Relaxed structures from a DFT study of the gas-phase oxidative addition Ir(Me-amd)(CO) + SiH4 → IrH(Me-amd)(SiH3)(CO); Me-amd: N,N'-dimethylacetamidinate

They can include metastable forms and fragments. Learned potentials proposed many of the starting structures.

A free molecule (5 C, 13 H, 1 Ir, 2 N, 1 O and 1 Si atoms, singlet), relaxed in ωB97X-D3(BJ):
23
pbc="F F F"
Ir 0.512 0.914 -0.966
C -0.523 1.622 2.169
H 0.312 1.621 2.895
H -0.684 2.66 1.847
H -1.435 1.295 2.7
N -0.255 0.806 1.008
C -0.085 -0.513 1.058
C -0.198 -1.324 2.314
H -0.105 -2.399 2.117
H -1.166 -1.13 2.801
H 0.592 -1.024 3.021
N 0.212 -0.979 -0.149
C 0.592 -2.336 -0.461
H -0.119 -3.07 -0.046
H 0.591 -2.457 -1.553
H 1.605 -2.587 -0.096
C 0.714 2.689 -1.436
O 0.84 3.79 -1.737
H 1.502 0.543 -2.151
Si -0.507 0.547 -2.988
H -0.399 -0.885 -3.393
H -1.962 0.847 -2.821
H -0.033 1.371 -4.134
